Relaxed surfaces of SmLuO3 (Pnma)

Miller indices refer to the conventional cell with roughly a = 6.0 Å, b = 8.3 Å, c = 5.7 Å. A slab's termination, or an adsorbate's site, needn't be the most stable one. Unless it was free, the lattice is the bulk crystal's, which may come from another functional.

A (100) slab (8 Lu, 24 O and 8 Sm atoms), relaxed in r2SCAN:
40
Lattice="5.661 0 0 0 8.2809 0 0 0 26.6594" pbc="T T F"
O 0.772 4.286 8.106
O 0.772 8.135 8.106
O 3.532 6.211 8.478
Sm 0.133 2.07 8.745
Lu 2.734 4.261 8.953
Lu 2.734 8.16 8.953
O 2.298 2.07 9.14
Sm 0.001 6.211 9.054
O 4.504 0.635 10.085
O 4.504 3.505 10.085
O 1.862 4.718 10.772
O 1.862 7.703 10.772
O 4.919 6.211 11.4
Sm 3.055 2.07 11.475
Lu 0.028 4.175 11.814
Lu 0.028 8.246 11.814
O 0.801 2.07 12.092
Sm 2.764 6.211 12.279
O 3.994 0.604 13.034
O 3.994 3.537 13.034
O 1.164 4.744 13.625
O 1.164 7.677 13.625
Sm 5.594 2.07 14.381
O 3.632 6.211 14.568
Lu 2.859 0.035 14.846
Lu 2.859 4.106 14.846
Sm 0.224 6.211 15.184
O 2.088 2.07 15.26
O 4.692 0.578 15.887
O 4.692 3.563 15.887
O 1.673 4.776 16.575
O 1.673 7.646 16.575
O 5.129 6.211 17.519
Sm 2.832 2.07 17.605
Lu 5.565 0.121 17.706
Lu 5.565 4.02 17.706
Sm 2.963 6.211 17.915
O 0.701 2.07 18.181
O 3.602 0.146 18.553
O 3.602 3.995 18.553

A (121) slab (16 Lu, 48 O and 16 Sm atoms), relaxed in r2SCAN with the first 32 atoms held:
80
Lattice="8.2033 0 0 -0.3901 11.6497 0 0 0 26.684" pbc="T T F"
O 6.338 2.915 11.124
Sm 6.276 0.317 11.659
Sm 2.017 0.2 11.777
O 6.162 8.067 11.805
Lu 0.195 3.005 11.886
Lu 4.297 3.005 11.886
Lu 0 8.829 11.886
Lu 4.102 8.829 11.886
Sm 6.577 5.809 11.995
O 2.041 9.592 11.967
Sm 2.318 5.693 12.113
O 2.256 3.094 12.647
O 4.557 5.052 12.76
O 8.017 1.129 12.93
O 0.576 6.972 12.911
O 4.908 10.511 13.13
O 7.592 4.266 13.555
O 4.873 1.999 13.754
O 3.721 7.805 13.773
O -0.26 9.725 13.924
O 2.431 0.034 14.037
Sm 1.979 9.085 14.571
O 2.256 5.185 14.717
Sm 5.923 8.968 14.689
Lu 0.39 0.123 14.798
Lu 4.492 0.123 14.798
Lu 0.195 5.948 14.798
Lu 4.297 5.948 14.798
Sm 2.67 2.927 14.908
O 6.338 6.71 14.879
Sm 6.614 2.811 15.025
O 6.552 0.212 15.56
O 7.205 9.994 7.926
O 3.997 2.156 8.08
O 8.006 3.736 8.222
O 4.133 7.961 8.16
O 2.1 5.49 8.283
Sm 2.103 3.208 8.776
Sm 6.016 3.09 8.929
Lu 4.266 0.266 9.023
Lu 0.113 5.743 9.002
O 1.909 11.023 8.998
Lu -0.25 11.588 8.959
Lu 3.982 6.055 9.067
Sm 6.132 8.646 9.133
O 6.377 0.855 9.248
Sm 2.299 8.826 9.175
O 6.143 5.85 9.496
O 0.26 7.858 9.781
O 3.685 4.146 10.141
O 4.483 9.989 10.069
O 1.049 1.76 10.228
O 3.234 7.191 10.696
O 0.49 4.941 10.905
O 7.689 10.708 10.863
O 4.028 0.997 11.004
O 0.658 2.131 15.68
O 4.811 4.069 15.821
O 3.807 9.836 15.779
O 1.062 7.586 15.989
O 3.638 1.368 16.456
O 0.612 10.631 16.543
O 8.017 4.788 16.615
O 4.037 6.92 16.903
O 6.357 8.928 17.188
O 6.513 2.273 17.436
Sm 1.997 5.951 17.509
Sm 6.368 6.132 17.551
Lu 0.315 8.722 17.617
Lu 0.421 2.862 17.661
Lu 4.547 3.189 17.725
O 2.387 3.755 17.686
Lu 4.184 9.034 17.682
Sm 6.874 0.037 17.755
Sm 2.194 11.57 17.908
O 2.197 9.287 18.401
O 0.164 6.816 18.525
O 4.494 11.041 18.462
O 0.69 0.971 18.604
O 5.295 4.784 18.758

A (001) slab (16 Lu, 48 O and 16 Sm atoms), relaxed in r2SCAN:
80
Lattice="10.1892 0 0 3.2708 9.65 0 0 0 26.1028" pbc="T T F"
O 8.73 5.564 7.887
O 5.545 6.455 7.911
O 8.909 8.867 7.911
O 8.587 1.71 8.134
O 2.237 4.463 8.134
O 1.295 1.723 8.509
Sm 10.038 3.74 8.508
Sm 6.47 1.183 8.678
Lu 6.781 4.871 8.671
Sm 3.416 6.298 8.678
Lu 10.012 7.187 8.671
Lu 9.997 0.264 8.83
Lu 3.154 2.663 8.83
O 5.34 3.214 8.851
O 12.044 8.02 8.851
Sm 6.885 8.138 8.92
O 3.916 0.644 9.845
O 4.746 8.544 9.845
O 8.241 3.817 10.033
O 10.542 5.466 10.033
O 6.611 6.111 10.421
O 8.892 7.747 10.421
O 6.993 0.799 10.802
O 9.857 0.814 10.834
O 2.678 2.972 10.834
O 3.612 5.68 10.802
Sm 1.914 0.859 11.388
Sm 8.648 5.68 11.453
Lu 8.5 2.372 11.589
Lu 1.638 4.757 11.589
Lu 5.051 7.187 11.596
Lu 8.374 9.57 11.596
Sm 4.78 3.814 11.816
Sm 11.656 8.744 11.816
O 6.48 8.702 12.329
O 10.005 3.787 12.406
O 6.874 3.343 12.707
O 11.43 6.609 12.707
O 4.641 1.684 12.824
O 3.528 8.192 12.824
O 8.64 0.936 13.327
O 2.953 4.164 13.327
O 5.224 5.772 13.251
O 9.659 8.952 13.251
O 1.475 1.471 13.685
O 8.285 6.185 13.696
Sm 6.614 1.476 14.248
Sm 3.092 6.257 14.248
Lu 3.343 2.332 14.463
Lu 6.759 4.76 14.458
Lu 10.125 7.172 14.458
Lu 3.332 9.629 14.463
Sm 6.917 8.094 14.591
Sm 10.366 3.282 14.662
O 8.111 3.208 15.207
O 11.161 5.395 15.207
O 5.251 3.213 15.25
O 12.074 8.105 15.25
O 3.893 0.508 15.635
O 4.882 8.522 15.635
O 6.493 6.236 15.995
O 8.812 7.899 15.995
O 9.946 1.303 16.232
O 2.186 3.045 16.232
O 7.041 0.783 17.187
Sm 1.889 0.894 17.155
Lu 8.264 2.675 17.209
Lu 11.616 5.079 17.209
O 3.612 5.629 17.187
Sm 4.733 3.59 17.372
Lu 5.055 7.28 17.383
Sm 11.883 8.717 17.372
Lu 8.285 9.596 17.383
O 9.744 4.151 17.504
Sm 8.309 6.152 17.511
O 6.853 4.128 17.902
O 10.693 6.881 17.902
O 3.916 1.622 18.153
O 7.006 7.969 18.157
O 3.82 8.859 18.153

A (110) slab (12 Lu, 36 O and 12 Sm atoms), relaxed in r2SCAN:
60
Lattice="5.661 0 0 0 10.1892 0 0 0 30.4919" pbc="T T F"
Sm 2.786 8.414 8.087
O 3.785 0.228 8.289
O 0.684 8.718 8.372
O 2.097 6.256 8.659
Lu 2.852 1.746 9.376
Lu 0.163 6.807 9.358
O 3.975 8.012 9.923
O 4.933 5.017 10.089
Sm 5.393 9.972 10.099
O 1.972 3.356 10.488
O 4.508 1.898 10.564
Sm 2.853 5.461 10.65
O 1.983 0.327 10.656
O 1.024 7.481 11.117
Lu 0.054 3.522 11.465
Lu 2.773 8.638 11.761
O 4.51 9.802 12.253
O 3.551 6.74 12.54
Sm 2.972 1.737 12.588
O 0.977 5.028 12.84
O 3.963 3.764 12.867
O 0.78 2.059 13.093
Sm 0.049 7.099 13.22
O 1.7 9.113 13.534
Lu 0.002 0.182 14.044
Lu 2.79 5.254 14.001
O 3.965 1.432 14.628
Sm 5.526 3.46 14.83
O 4.875 8.495 14.985
O 4.582 5.547 15.231
O 1.751 6.749 15.261
O 2.044 3.8 15.507
Sm 2.696 8.836 15.662
O 1.135 0.674 15.864
Lu 2.833 1.924 16.448
Lu 5.62 7.042 16.491
O 4.531 3.183 16.958
Sm 2.879 5.197 17.272
O 3.61 0.048 17.399
O 1.133 8.532 17.624
O 3.808 7.268 17.651
Sm 0.142 0.369 17.904
O 0.721 5.555 17.952
O 1.679 2.494 18.239
Lu 5.603 3.658 18.73
Lu 2.885 8.774 19.026
O 3.854 4.815 19.375
O 4.813 1.779 19.836
Sm 0.022 6.835 19.842
O 1.678 0.209 19.928
O 4.802 8.94 20.004
Sm 2.562 2.324 20.393
O 2.103 7.279 20.403
O 1.144 4.283 20.569
Lu 0.022 0.36 21.115
Lu 2.993 5.489 21.134
O 4.928 6.04 21.833
O 3.515 3.577 22.12
O 0.954 1.878 22.203
Sm 5.616 3.882 22.405
